Relaxed surfaces of BaBiAs2 (C2/m)

Miller indices refer to the conventional cell with roughly a = 10.4 Å, b = 8.1 Å, c = 6.4 Å, beta = 112.5°. A slab's termination, or an adsorbate's site, needn't be the most stable one. Unless it was free, the lattice is the bulk crystal's, which may come from another functional.

A (001) slab (12 As, 6 Ba and 6 Bi atoms), relaxed in r2SCAN:
24
Lattice="6.6037 0 0 -1.5918 6.409 0 0 0 31.3533" pbc="T T F"
Bi 4.061 1.988 8.212
Ba 0.997 4.384 8.284
As 1.463 1.203 8.736
As 4.197 4.699 8.736
As 0.86 2.185 10.923
As 3.099 5.048 10.923
Bi 4.825 1.391 11.042
Ba -0.323 5.417 11.746
Ba 2.834 2.948 13.798
Bi 5.871 0.573 14.269
As -0.562 3.293 14.595
As 1.68 6.161 14.595
As 2.674 0.763 16.758
As 4.916 3.63 16.758
Bi -1.517 6.35 17.084
Ba 1.52 3.975 17.556
Ba 4.678 1.506 19.607
Bi -0.471 5.533 20.311
As 1.255 1.876 20.431
As 3.494 4.738 20.431
As 0.157 2.224 22.618
As 2.891 5.72 22.618
Ba 3.357 2.539 23.07
Bi 0.293 4.935 23.141

A (111) slab (12 As, 6 Ba and 6 Bi atoms), relaxed in r2SCAN:
24
Lattice="6.6037 0 0 3.1274 9.8553 0 0 0 25.8319" pbc="T T F"
As 4.499 7.946 8.049
Bi 7.129 8.709 7.963
As 1.372 4.31 8.36
Ba 4.603 4.535 8.905
Ba 1.076 1.149 9.287
As 4.288 0.803 9.937
Bi 7.931 6.519 9.89
As 3.949 7.402 10.35
As 6.381 3.225 11.753
As 6.211 9.749 11.871
Bi 2.41 4.072 11.968
Ba 9.38 9.489 12.815
Ba 5.948 6.286 13.017
Bi 3.188 1.848 13.864
As 2.513 6.027 13.961
As 5.819 2.695 14.079
As 4.775 8.373 15.482
As 7.913 5.117 15.895
Bi 7.398 9.256 15.941
Ba 4.521 4.771 16.545
Ba 0.994 1.385 16.927
As 4.225 1.61 17.472
As 4.226 7.829 17.783
Bi 8.2 7.066 17.869

A (201) slab (16 As, 8 Ba and 8 Bi atoms), relaxed in r2SCAN:
32
Lattice="8.136 0 0 -4.068 9.6262 0 0 0 30.1864" pbc="T T F"
As 2.115 0.227 9.289
As 6.021 0.227 9.289
Bi 4.068 8.113 9.279
Ba 0 2.515 10.022
Ba 0 7.636 10.827
Bi 4.068 3.948 10.881
As 1.859 0.249 11.707
As 6.277 0.249 11.707
As -1.817 4.919 12.146
As 1.817 4.919 12.146
Bi 4.068 1.594 12.723
Ba 4.068 7.232 13.118
Ba 0 2.062 13.945
Bi 0 8.112 14.403
As 2.246 4.476 14.532
As 5.89 4.476 14.532
As -2.246 9.102 15.655
As 2.246 9.102 15.655
Bi 0 5.467 15.784
Ba 4.068 1.89 16.241
Ba 4.068 6.347 17.069
Bi 0 2.359 17.463
As -1.817 8.66 18.04
As 1.817 8.66 18.04
As 2.209 3.703 18.479
As 5.927 3.703 18.479
Bi 0 0.005 19.305
Ba 0 5.943 19.359
Ba 4.068 1.438 20.165
As 1.953 3.725 20.897
As 6.183 3.725 20.897
Bi 4.068 5.466 20.907
